Relaxed structures from a DFT study of CH3C(CH2)C(CH3)CHO adsorbed on Ru(10-15)

They can include metastable forms and reference structures, such as a clean host or a free molecule. Learned potentials proposed many of the starting structures, and made any amorphous part.

A slab (C6H9ORu80), relaxed in rev-vdW-DF2 with the first 40 atoms held:
96
Lattice="12.5651 0 0 -1.1695 10.7792 0 0 0 25" pbc="T T F"
Ru 6.883 0.747 6
Ru 6.591 3.442 6
Ru 6.299 6.136 6
Ru 6.006 8.831 6
Ru 0.308 0.034 6.134
Ru 0.016 2.728 6.134
Ru -0.276 5.423 6.134
Ru -0.569 8.118 6.134
Ru 4.544 1.856 6.803
Ru 4.252 4.551 6.803
Ru 3.96 7.246 6.803
Ru 3.667 9.941 6.803
Ru 10.535 1.143 6.937
Ru 10.242 3.838 6.937
Ru 9.95 6.533 6.937
Ru 9.657 9.227 6.937
Ru 2.498 0.271 7.607
Ru 2.205 2.966 7.607
Ru 1.913 5.661 7.607
Ru 1.621 8.355 7.607
Ru 8.196 2.252 7.741
Ru 7.903 4.947 7.741
Ru 7.611 7.642 7.741
Ru 7.318 10.337 7.741
Ru 0.159 1.381 8.411
Ru -0.134 4.075 8.411
Ru -0.426 6.77 8.411
Ru -0.718 9.465 8.411
Ru 6.149 0.667 8.544
Ru 5.857 3.362 8.544
Ru 5.564 6.057 8.544
Ru 5.272 8.752 8.544
Ru 10.385 2.49 9.214
Ru 10.092 5.185 9.214
Ru 9.8 7.88 9.214
Ru 9.508 10.574 9.214
Ru 3.81 1.777 9.348
Ru 3.518 4.471 9.348
Ru 3.225 7.166 9.348
Ru 2.933 9.861 9.348
Ru 8.348 0.903 10.01
Ru 8.055 3.6 10.005
Ru 7.764 6.297 10.008
Ru 7.473 8.992 10.011
Ru 1.766 0.189 10.127
Ru 1.473 2.885 10.116
Ru 1.18 5.581 10.111
Ru 0.888 8.278 10.114
Ru 6.004 2.017 10.794
Ru 5.713 4.71 10.792
Ru 5.418 7.405 10.794
Ru 5.127 10.101 10.794
Ru 11.69 3.989 10.931
Ru 11.401 6.691 10.947
Ru 11.97 1.303 10.953
Ru 11.095 9.377 10.958
Ru 3.925 0.428 11.644
Ru 3.634 3.118 11.646
Ru 3.348 5.819 11.641
Ru 3.05 8.512 11.646
Ru 9.639 2.409 11.722
Ru 9.353 5.101 11.701
Ru 9.056 7.794 11.723
Ru 8.756 10.493 11.736
Ru 1.573 1.536 12.334
Ru 1.309 4.238 12.312
Ru 1.021 6.933 12.314
Ru 0.694 9.613 12.336
Ru 7.548 0.821 12.472
Ru 7.256 3.514 12.468
Ru 6.964 6.212 12.469
Ru 6.673 8.906 12.471
Ru 11.915 2.667 13.144
Ru 11.632 5.344 13.145
Ru 10.995 10.754 13.1
Ru 5.325 1.943 13.231
Ru 5.034 4.638 13.226
Ru 4.742 7.331 13.231
Ru 11.327 8.022 13.153
Ru 4.444 10.026 13.229
H 8.952 4.461 14.826
H 10.051 2.654 15.099
C 11.141 2.724 15.147
O 11.005 7.689 15.095
C 10.957 5.25 15.187
H 9.028 6.207 15.15
C 11.649 6.517 15.156
C 11.758 4.024 15.263
C 9.465 5.235 15.415
H 1.231 4.843 15.478
H 0.14 6.574 15.451
H 11.611 1.911 15.713
H 1.093 3.098 15.727
C 0.581 4.057 15.883
H 9.263 5.041 16.484
H 0.481 4.224 16.971

A slab (C6H9ORu80), relaxed in rev-vdW-DF2 with the first 40 atoms held:
96
Lattice="12.5651 0 0 -1.1695 10.7792 0 0 0 25" pbc="T T F"
Ru 6.883 0.747 6
Ru 6.591 3.442 6
Ru 6.299 6.136 6
Ru 6.006 8.831 6
Ru 0.308 0.034 6.134
Ru 0.016 2.728 6.134
Ru -0.276 5.423 6.134
Ru -0.569 8.118 6.134
Ru 4.544 1.856 6.803
Ru 4.252 4.551 6.803
Ru 3.96 7.246 6.803
Ru 3.667 9.941 6.803
Ru 10.535 1.143 6.937
Ru 10.242 3.838 6.937
Ru 9.95 6.533 6.937
Ru 9.657 9.227 6.937
Ru 2.498 0.271 7.607
Ru 2.205 2.966 7.607
Ru 1.913 5.661 7.607
Ru 1.621 8.355 7.607
Ru 8.196 2.252 7.741
Ru 7.903 4.947 7.741
Ru 7.611 7.642 7.741
Ru 7.318 10.337 7.741
Ru 0.159 1.381 8.411
Ru -0.134 4.075 8.411
Ru -0.426 6.77 8.411
Ru -0.718 9.465 8.411
Ru 6.149 0.667 8.544
Ru 5.857 3.362 8.544
Ru 5.564 6.057 8.544
Ru 5.272 8.752 8.544
Ru 10.385 2.49 9.214
Ru 10.092 5.185 9.214
Ru 9.8 7.88 9.214
Ru 9.508 10.574 9.214
Ru 3.81 1.777 9.348
Ru 3.518 4.471 9.348
Ru 3.225 7.166 9.348
Ru 2.933 9.861 9.348
Ru 8.346 0.908 10.007
Ru 8.058 3.603 10.011
Ru 7.764 6.293 10.011
Ru 7.47 8.986 10.009
Ru 1.766 0.191 10.12
Ru 1.473 2.888 10.115
Ru 1.18 5.584 10.12
Ru 0.889 8.276 10.117
Ru 6.005 2.015 10.794
Ru 5.714 4.711 10.796
Ru 5.418 7.406 10.796
Ru 5.128 10.098 10.794
Ru 11.974 1.302 10.912
Ru 11.103 9.373 10.937
Ru 11.681 3.986 10.953
Ru 11.383 6.696 10.96
Ru 3.928 0.429 11.646
Ru 3.634 3.12 11.647
Ru 3.342 5.816 11.644
Ru 3.047 8.51 11.65
Ru 9.643 2.401 11.723
Ru 9.347 5.102 11.738
Ru 9.056 7.796 11.718
Ru 8.749 10.489 11.703
Ru 1.6 1.549 12.311
Ru 1.299 4.245 12.321
Ru 0.989 6.922 12.329
Ru 0.717 9.617 12.318
Ru 7.55 0.819 12.471
Ru 7.259 3.514 12.473
Ru 6.967 6.21 12.472
Ru 6.669 8.905 12.473
Ru 11.915 2.641 13.145
Ru 11.606 5.327 13.105
Ru 10.973 10.746 13.113
Ru 5.324 1.942 13.231
Ru 5.031 4.635 13.23
Ru 4.739 7.33 13.231
Ru 11.342 8.087 13.157
Ru 4.447 10.028 13.23
H 9.478 0.57 14.86
H 9.307 9.59 14.977
C 10.405 9.586 15.004
O 10.963 8.371 15.087
C 11.54 1.287 15.202
C 12.296 0.03 15.264
H 9.619 2.282 15.263
C 12.201 2.562 15.29
H 1.797 0.719 15.383
C 10.045 1.29 15.468
H 0.701 2.599 15.529
H 11.62 3.377 15.738
H 0.396 9.758 15.66
C -0.042 10.75 15.832
H 9.873 1.05 16.533
H 1.096 0.15 16.922

A slab (C6H9ORu80), relaxed in rev-vdW-DF2 with the first 40 atoms held:
96
Lattice="12.5651 0 0 -1.1695 10.7792 0 0 0 25" pbc="T T F"
Ru 6.883 0.747 6
Ru 6.591 3.442 6
Ru 6.299 6.136 6
Ru 6.006 8.831 6
Ru 0.308 0.034 6.134
Ru 0.016 2.728 6.134
Ru -0.276 5.423 6.134
Ru -0.569 8.118 6.134
Ru 4.544 1.856 6.803
Ru 4.252 4.551 6.803
Ru 3.96 7.246 6.803
Ru 3.667 9.941 6.803
Ru 10.535 1.143 6.937
Ru 10.242 3.838 6.937
Ru 9.95 6.533 6.937
Ru 9.657 9.227 6.937
Ru 2.498 0.271 7.607
Ru 2.205 2.966 7.607
Ru 1.913 5.661 7.607
Ru 1.621 8.355 7.607
Ru 8.196 2.252 7.741
Ru 7.903 4.947 7.741
Ru 7.611 7.642 7.741
Ru 7.318 10.337 7.741
Ru 0.159 1.381 8.411
Ru -0.134 4.075 8.411
Ru -0.426 6.77 8.411
Ru -0.718 9.465 8.411
Ru 6.149 0.667 8.544
Ru 5.857 3.362 8.544
Ru 5.564 6.057 8.544
Ru 5.272 8.752 8.544
Ru 10.385 2.49 9.214
Ru 10.092 5.185 9.214
Ru 9.8 7.88 9.214
Ru 9.508 10.574 9.214
Ru 3.81 1.777 9.348
Ru 3.518 4.471 9.348
Ru 3.225 7.166 9.348
Ru 2.933 9.861 9.348
Ru 8.346 0.903 10.008
Ru 8.057 3.599 10.008
Ru 7.763 6.295 10.006
Ru 7.471 8.993 10.01
Ru 1.764 0.194 10.127
Ru 1.475 2.886 10.119
Ru 1.183 5.579 10.112
Ru 0.89 8.282 10.113
Ru 6.002 2.014 10.795
Ru 5.712 4.708 10.795
Ru 5.421 7.405 10.792
Ru 5.129 10.102 10.795
Ru 11.688 3.985 10.943
Ru 11.401 6.705 10.928
Ru 11.965 1.3 10.954
Ru 11.089 9.376 10.957
Ru 3.925 0.428 11.644
Ru 3.637 3.117 11.648
Ru 3.353 5.814 11.641
Ru 3.053 8.515 11.647
Ru 9.634 2.403 11.716
Ru 9.342 5.101 11.706
Ru 9.051 7.79 11.725
Ru 8.758 10.493 11.732
Ru 1.555 1.54 12.339
Ru 1.313 4.224 12.314
Ru 1.052 6.95 12.298
Ru 0.698 9.618 12.333
Ru 7.55 0.82 12.472
Ru 7.256 3.516 12.47
Ru 6.967 6.209 12.471
Ru 6.673 8.902 12.471
Ru 11.652 5.355 13.115
Ru 11.324 8.002 13.142
Ru 11.004 10.716 13.104
Ru 5.324 1.94 13.23
Ru 11.882 2.706 13.151
Ru 5.037 4.637 13.231
Ru 4.742 7.331 13.229
Ru 4.446 10.024 13.231
O 11.26 3.103 14.995
C 11 4.427 14.994
H 9.608 6.856 14.956
H 9.938 4.693 15.107
C 10.511 7.458 15.091
C -0.521 5.39 15.284
H 1.661 5.368 15.285
C 11.771 6.824 15.344
H 1.277 7.527 15.496
H 0.89 3.801 15.63
H 10.334 8.412 15.601
C 0.811 4.883 15.788
H 0.046 8.753 15.86
C 0.291 7.687 15.954
H 0.906 5.074 16.871
H 0.385 7.443 17.028

A slab (C6H9ORu80), relaxed in rev-vdW-DF2 with the first 40 atoms held:
96
Lattice="12.5651 0 0 -1.1695 10.7792 0 0 0 25" pbc="T T F"
Ru 6.883 0.747 6
Ru 6.591 3.442 6
Ru 6.299 6.136 6
Ru 6.006 8.831 6
Ru 0.308 0.034 6.134
Ru 0.016 2.728 6.134
Ru -0.276 5.423 6.134
Ru -0.569 8.118 6.134
Ru 4.544 1.856 6.803
Ru 4.252 4.551 6.803
Ru 3.96 7.246 6.803
Ru 3.667 9.941 6.803
Ru 10.535 1.143 6.937
Ru 10.242 3.838 6.937
Ru 9.95 6.533 6.937
Ru 9.657 9.227 6.937
Ru 2.498 0.271 7.607
Ru 2.205 2.966 7.607
Ru 1.913 5.661 7.607
Ru 1.621 8.355 7.607
Ru 8.196 2.252 7.741
Ru 7.903 4.947 7.741
Ru 7.611 7.642 7.741
Ru 7.318 10.337 7.741
Ru 0.159 1.381 8.411
Ru -0.134 4.075 8.411
Ru -0.426 6.77 8.411
Ru -0.718 9.465 8.411
Ru 6.149 0.667 8.544
Ru 5.857 3.362 8.544
Ru 5.564 6.057 8.544
Ru 5.272 8.752 8.544
Ru 10.385 2.49 9.214
Ru 10.092 5.185 9.214
Ru 9.8 7.88 9.214
Ru 9.508 10.574 9.214
Ru 3.81 1.777 9.348
Ru 3.518 4.471 9.348
Ru 3.225 7.166 9.348
Ru 2.933 9.861 9.348
Ru 8.346 0.905 10.008
Ru 8.057 3.6 10.011
Ru 7.764 6.294 10.009
Ru 7.47 8.993 10.009
Ru 1.767 0.19 10.116
Ru 1.473 2.888 10.122
Ru 1.177 5.573 10.119
Ru 0.891 8.273 10.116
Ru 6.003 2.014 10.796
Ru 5.713 4.707 10.793
Ru 5.418 7.403 10.793
Ru 5.13 10.101 10.794
Ru 11.97 1.305 10.943
Ru 11.093 9.378 10.932
Ru 11.686 4.012 10.964
Ru 11.392 6.684 10.951
Ru 3.93 0.427 11.64
Ru 3.635 3.116 11.644
Ru 3.345 5.818 11.647
Ru 3.051 8.512 11.647
Ru 9.631 2.404 11.709
Ru 9.329 5.101 11.718
Ru 9.038 7.793 11.724
Ru 8.751 10.492 11.73
Ru 1.566 1.53 12.325
Ru 1.317 4.216 12.329
Ru 1.04 6.936 12.306
Ru 0.693 9.614 12.321
Ru 7.551 0.818 12.473
Ru 7.255 3.515 12.472
Ru 6.965 6.209 12.471
Ru 6.672 8.901 12.471
Ru 11.899 2.621 13.116
Ru 11.288 8.046 13.095
Ru 11.014 10.706 13.074
Ru 5.324 1.941 13.231
Ru 5.03 4.637 13.228
Ru 4.738 7.333 13.232
Ru 4.445 10.024 13.23
Ru 11.658 5.405 13.268
C 10.781 6.748 14.929
O 11.367 2.576 15.019
C 11.161 3.898 15.059
H 9.826 6.245 15.099
H 10.664 7.851 15.122
H 10.112 4.207 15.164
H 1.847 4.639 15.284
C -0.319 4.787 15.399
C -0.526 6.197 15.37
H 1.549 6.867 15.396
H 0.353 8.159 15.623
H 1.014 3.131 15.737
C 1 4.22 15.85
C 0.576 7.108 15.849
H 1.162 4.463 16.914
H 0.684 7 16.943

A slab (C6H9ORu80), relaxed in rev-vdW-DF2 with the first 40 atoms held:
96
Lattice="12.5651 0 0 -1.1695 10.7792 0 0 0 25" pbc="T T F"
Ru 6.883 0.747 6
Ru 6.591 3.442 6
Ru 6.299 6.136 6
Ru 6.006 8.831 6
Ru 0.308 0.034 6.134
Ru 0.016 2.728 6.134
Ru -0.276 5.423 6.134
Ru -0.569 8.118 6.134
Ru 4.544 1.856 6.803
Ru 4.252 4.551 6.803
Ru 3.96 7.246 6.803
Ru 3.667 9.941 6.803
Ru 10.535 1.143 6.937
Ru 10.242 3.838 6.937
Ru 9.95 6.533 6.937
Ru 9.657 9.227 6.937
Ru 2.498 0.271 7.607
Ru 2.205 2.966 7.607
Ru 1.913 5.661 7.607
Ru 1.621 8.355 7.607
Ru 8.196 2.252 7.741
Ru 7.903 4.947 7.741
Ru 7.611 7.642 7.741
Ru 7.318 10.337 7.741
Ru 0.159 1.381 8.411
Ru -0.134 4.075 8.411
Ru -0.426 6.77 8.411
Ru -0.718 9.465 8.411
Ru 6.149 0.667 8.544
Ru 5.857 3.362 8.544
Ru 5.564 6.057 8.544
Ru 5.272 8.752 8.544
Ru 10.385 2.49 9.214
Ru 10.092 5.185 9.214
Ru 9.8 7.88 9.214
Ru 9.508 10.574 9.214
Ru 3.81 1.777 9.348
Ru 3.518 4.471 9.348
Ru 3.225 7.166 9.348
Ru 2.933 9.861 9.348
Ru 8.35 0.902 10.008
Ru 8.05 3.6 10.001
Ru 7.761 6.301 10.006
Ru 7.475 8.991 10.013
Ru 1.769 0.187 10.124
Ru 1.473 2.885 10.115
Ru 1.184 5.578 10.121
Ru 0.89 8.278 10.112
Ru 6.002 2.016 10.794
Ru 5.711 4.71 10.793
Ru 5.419 7.407 10.796
Ru 5.128 10.1 10.795
Ru 11.684 3.978 10.918
Ru 11.392 6.7 10.943
Ru 11.964 1.303 10.954
Ru 11.086 9.384 10.953
Ru 3.928 0.427 11.642
Ru 3.63 3.123 11.65
Ru 3.343 5.817 11.648
Ru 3.05 8.513 11.646
Ru 9.624 2.414 11.716
Ru 9.328 5.097 11.699
Ru 9.063 7.796 11.734
Ru 8.759 10.495 11.737
Ru 1.595 1.517 12.321
Ru 1.307 4.234 12.31
Ru 1.023 6.935 12.304
Ru 0.693 9.616 12.327
Ru 7.547 0.823 12.473
Ru 7.254 3.515 12.468
Ru 6.96 6.211 12.471
Ru 6.674 8.906 12.473
Ru 11.536 5.345 13.096
Ru 11.024 10.759 13.103
Ru 5.321 1.941 13.231
Ru 11.906 2.711 13.153
Ru 5.031 4.64 13.229
Ru 4.739 7.333 13.232
Ru 11.366 8.009 13.177
Ru 4.444 10.027 13.23
H 8.682 4.95 14.87
H 9.213 2.845 15.034
C 11.82 6.204 15.122
O 11.437 7.502 15.103
C -0.027 3.214 15.2
C 11.204 3.731 15.244
H 0.829 3.894 15.237
C 10.835 5.151 15.173
H 9.237 6.599 15.237
H 0.294 6.026 15.436
C 9.402 5.538 15.456
H 10.459 1.733 15.634
H 0.152 2.257 15.7
C 10.11 2.774 15.668
H 9.183 5.374 16.527
H 9.8 3.002 16.705
